Relaxed structures: I4/mmm Bi2O2Se(101) on I41/amd ZrSiO4(100)

3 cells of Bi2O2Se(101) on 2 of ZrSiO4(100), with [13-1] along [01-1]; the film is strained by +3.0% and +2.8% in the plane and −2.2% along its normal. The learned potential PET-MAD placed the film on the substrate, for up to three pairs of terminations. DFT then relaxed up to 6 Å on each side of the interface, with the rest of the substrate held and the rest of the film rigid, and the same atoms of each slab alone.

The interface (36 Bi, 132 O, 18 Se, 24 Si and 24 Zr atoms), relaxed in r2SCAN+rVV10:
234
Lattice="5.9897 6.6055 0 -5.9897 6.6055 0 0 0 56" pbc="T T F"
O -1.24 3.301 7.37
O -0.259 6.604 7.369
O 5.731 6.604 7.369
O -1.24 9.906 7.37
O 1.107 2.111 8.413
Si -0.032 3.301 8.428
O 1.106 4.492 8.412
O -2.604 5.413 8.412
O 3.385 5.413 8.412
Si -1.465 6.603 8.428
Si 4.524 6.603 8.428
O -2.603 7.793 8.414
O 3.387 7.793 8.414
O 1.107 8.716 8.413
Si -0.032 9.906 8.428
O 1.106 11.097 8.412
Zr -2.924 3.301 8.59
Zr -4.564 6.603 8.589
Zr 1.425 6.603 8.589
Zr -2.924 9.906 8.59
O -1.009 3.302 9.776
O -0.487 6.604 9.776
O 5.503 6.604 9.776
O -1.009 9.907 9.776
O 2.592 3.302 10.626
O -4.091 6.604 10.627
O 1.899 6.604 10.627
O 2.592 9.908 10.626
O 0.436 2.082 11.847
Zr -1.477 3.303 11.839
Si 1.505 3.302 11.843
O 0.436 4.522 11.848
O -1.933 5.385 11.848
O 4.056 5.385 11.848
Si -3.003 6.604 11.843
Zr -0.019 6.605 11.84
Si 2.987 6.604 11.843
Zr 5.97 6.605 11.84
O -1.935 7.826 11.847
O 4.055 7.825 11.847
O 0.436 8.687 11.847
Zr -1.478 9.908 11.839
Si 1.505 9.907 11.843
O 0.436 11.127 11.848
O 2.571 3.303 13.061
O -4.068 6.606 13.061
O 1.922 6.606 13.061
O 2.57 9.908 13.061
O -1.073 3.303 13.928
O -0.424 6.606 13.928
O 5.565 6.606 13.928
O -1.073 9.908 13.928
O 1.073 2.085 15.146
Zr -2.995 3.303 15.146
Si 0 3.303 15.146
Zr 2.995 3.303 15.146
O 1.073 4.521 15.146
O -2.57 5.387 15.146
O 3.419 5.387 15.146
Zr -4.492 6.606 15.146
Si -1.497 6.606 15.146
Zr 1.497 6.606 15.146
Si 4.492 6.606 15.146
O -2.571 7.824 15.146
O 3.419 7.824 15.146
O 1.073 8.69 15.146
Si 0 9.908 15.146
O 1.073 11.126 15.146
O -1.073 3.303 16.364
O -0.424 6.606 16.364
O 5.565 6.606 16.364
O -1.073 9.908 16.364
O 2.571 3.303 17.231
O -4.068 6.606 17.231
O 1.922 6.606 17.231
O 2.57 9.908 17.231
Zr 0 0 18.449
O 0.424 2.085 18.449
Zr -1.497 3.303 18.449
Si 1.497 3.303 18.449
O 0.424 4.521 18.449
O -1.922 5.387 18.449
O 4.068 5.387 18.449
Si -2.995 6.606 18.449
Zr 0 6.606 18.449
Si 2.995 6.606 18.449
O -1.922 7.824 18.449
O 4.068 7.824 18.449
O 0.424 8.69 18.449
Zr -1.497 9.908 18.449
Si 1.497 9.908 18.449
O 0.424 11.126 18.449
O 2.571 3.303 19.667
O -4.068 6.606 19.667
O 1.922 6.606 19.667
O 2.57 9.908 19.667
O -1.073 3.303 20.533
O -0.424 6.606 20.533
O 5.565 6.606 20.533
O -1.073 9.908 20.533
Si 0.005 3.303 21.74
O 1.058 4.53 21.738
O -2.564 5.38 21.737
O 3.418 5.395 21.738
Zr -4.478 6.601 21.743
Si -1.498 6.601 21.743
Si 4.489 6.606 21.74
Zr 2.973 9.91 21.719
O 1.057 2.073 21.751
Zr 1.514 6.603 21.754
O -2.566 7.816 21.752
O 3.426 7.83 21.757
O 1.057 8.685 21.764
Zr -2.988 9.909 21.793
Si -0.029 9.906 21.782
O 1.058 11.125 21.751
O -1.087 3.312 22.958
O -0.423 6.576 22.975
O 5.565 6.608 22.967
O -1.107 9.915 22.991
O 2.462 3.329 23.816
O -4.026 6.605 23.818
O 1.967 6.552 23.847
O 2.552 9.932 23.782
Zr -1.577 3.304 24.963
Zr 0.008 6.61 24.997
O 0.42 8.677 24.982
Si 1.493 9.894 25.034
Zr 0.017 13.189 24.98
O 0.311 2.114 25.103
Si 1.458 3.295 25.092
O 0.436 11.128 25.069
O 0.338 4.501 25.176
O -1.962 5.38 25.199
O 4.077 5.423 25.249
Si -3.067 6.598 25.155
Si 2.937 6.597 25.18
O -1.903 7.756 25.218
O 4.068 7.796 25.197
Zr -1.508 9.916 25.268
O -4.271 6.686 26.231
O 2.62 9.809 26.19
O 2.556 3.208 26.25
O 1.736 6.681 26.267
O -1.013 9.731 27.179
Bi -2.577 8.623 28.189
Bi 1.887 8.567 28.262
Bi -0.293 1.878 28.482
O -2.285 3.145 28.663
O 1.527 3.135 28.727
Se 3.499 6.635 29.383
Se -0.439 6.689 29.511
Se -4.63 6.494 29.642
O -2.296 9.472 30.279
O 1.565 9.494 30.362
O -0.374 2.818 30.454
Bi -2.333 3.96 30.645
Bi 1.714 3.952 30.697
Bi -0.25 10.719 30.964
Bi -2.135 7.587 31.708
Bi 1.71 7.618 31.807
Bi -0.26 1.026 31.881
O 1.598 2.274 32.213
O -0.351 8.87 32.235
O 3.572 8.891 32.196
Se -4.545 5.15 33.067
Se 3.617 5.258 33.059
Se -0.464 5.385 33.14
O -0.359 1.651 34.055
O -2.355 8.257 34.055
O 1.638 8.257 34.055
Bi -2.35 2.826 34.45
Bi 1.643 2.826 34.45
Bi -0.354 9.431 34.45
Bi -2.351 6.412 35.442
Bi 1.642 6.412 35.442
Bi 5.635 6.412 35.442
O -4.354 7.607 35.837
O -0.361 7.607 35.837
O 3.632 7.607 35.837
Se -0.367 4.039 36.752
Se 3.627 4.039 36.752
Se 1.63 10.644 36.752
O -0.359 0.44 37.676
O -2.355 7.045 37.676
O 1.638 7.045 37.676
Bi -4.347 8.22 38.071
Bi -0.354 8.22 38.071
Bi 3.639 8.22 38.071
Bi -2.351 5.201 39.063
Bi 1.642 5.201 39.063
Bi -0.355 11.806 39.063
O -4.354 6.395 39.459
O -0.361 6.395 39.459
O 3.632 6.395 39.459
Se -0.366 2.827 40.374
Se -2.363 9.433 40.374
Se 1.63 9.432 40.374
O -2.355 5.833 41.298
O 1.638 5.833 41.298
O -0.359 12.439 41.298
Bi -4.347 7.008 41.692
Bi -0.354 7.008 41.692
Bi 3.639 7.008 41.692
Bi -2.351 3.989 42.684
Bi 1.642 3.989 42.684
Bi -0.355 10.594 42.684
O -4.354 5.184 43.08
O -0.361 5.184 43.08
O 3.632 5.184 43.08
Se -0.366 1.615 43.995
Se -2.363 8.221 43.995
Se 1.63 8.221 43.995
O -2.345 4.678 44.908
O 1.648 4.678 44.908
O -0.348 11.284 44.908
Bi -4.427 5.952 45.209
Bi -0.434 5.952 45.209
Bi 3.559 5.952 45.209
Bi -2.408 2.972 46.478
Bi 1.585 2.972 46.478
Bi -0.411 9.577 46.478
O -0.35 4.125 46.71
O 3.643 4.125 46.71
O 1.646 10.731 46.71
Se -0.179 0.368 47.6
Se -2.176 6.974 47.6
Se 1.817 6.974 47.6
O -2.335 3.757 48.498
O 1.658 3.757 48.498
O -0.339 10.363 48.498
Bi -0.578 5 48.69
Bi 3.415 5 48.69
Bi 1.418 11.605 48.69

The strained slab of I4/mmm Bi2O2Se(101) alone (36 Bi, 36 O and 18 Se atoms), relaxed in r2SCAN+rVV10:
90
Lattice="5.9897 6.6055 0 -5.9897 6.6055 0 0 0 33.6" pbc="T T F"
Bi -0.221 1.895 6.656
Bi -2.217 8.501 6.657
Bi 1.777 8.5 6.656
O -2.411 3.115 6.847
O 1.581 3.114 6.848
O -0.414 9.719 6.848
Se -4.542 6.543 7.718
Se -0.548 6.543 7.718
Se 3.445 6.542 7.718
O -0.395 2.768 8.623
O -2.391 9.374 8.624
O 1.602 9.374 8.623
Bi -2.339 3.88 8.86
Bi 1.654 3.88 8.861
Bi -0.343 10.485 8.861
Bi -0.167 0.871 10.163
Bi -2.164 7.476 10.163
Bi 1.83 7.476 10.163
O 1.584 2.232 10.462
O -0.412 8.838 10.462
O 3.581 8.839 10.461
Se -4.455 5.352 11.389
Se -0.462 5.352 11.389
Se 3.532 5.352 11.389
O -0.358 1.644 12.304
O -2.355 8.25 12.304
O 1.638 8.25 12.304
Bi -2.35 2.819 12.698
Bi 1.643 2.819 12.698
Bi -0.353 9.424 12.698
Bi -2.351 6.405 13.691
Bi 1.642 6.405 13.691
Bi 5.635 6.405 13.691
O -4.353 7.6 14.086
O -0.36 7.6 14.086
O 3.633 7.6 14.086
Se -0.366 4.032 15.001
Se 3.627 4.032 15.001
Se 1.631 10.637 15.001
O -0.358 0.432 15.925
O -2.355 7.038 15.925
O 1.638 7.038 15.925
Bi -4.346 8.213 16.32
Bi -0.353 8.213 16.32
Bi 3.64 8.213 16.32
Bi -2.351 5.194 17.312
Bi 1.642 5.194 17.312
Bi -0.354 11.799 17.312
O -4.353 6.388 17.708
O -0.36 6.388 17.708
O 3.633 6.388 17.708
Se -0.366 2.82 18.623
Se -2.362 9.425 18.623
Se 1.631 9.425 18.623
O -2.355 5.826 19.547
O 1.638 5.826 19.547
O -0.358 12.432 19.547
Bi -4.346 7.001 19.941
Bi -0.353 7.001 19.941
Bi 3.64 7.001 19.941
Bi -2.351 3.982 20.933
Bi 1.642 3.982 20.933
Bi -0.354 10.587 20.933
O -4.353 5.176 21.329
O -0.36 5.176 21.329
O 3.633 5.176 21.329
Se -0.366 1.608 22.244
Se -2.363 8.214 22.244
Se 1.631 8.214 22.244
O -2.344 4.671 23.157
O 1.649 4.671 23.157
O -0.348 11.277 23.157
Bi -4.427 5.945 23.458
Bi -0.434 5.945 23.458
Bi 3.559 5.945 23.458
Bi -2.407 2.965 24.727
Bi 1.586 2.965 24.727
Bi -0.411 9.57 24.727
O -0.35 4.118 24.959
O 3.643 4.118 24.959
O 1.647 10.724 24.959
Se -0.179 0.361 25.849
Se -2.175 6.967 25.849
Se 1.818 6.967 25.849
O -2.335 3.75 26.747
O 1.658 3.75 26.747
O -0.338 10.356 26.747
Bi -0.578 4.993 26.939
Bi 3.415 4.993 26.939
Bi 1.419 11.598 26.939
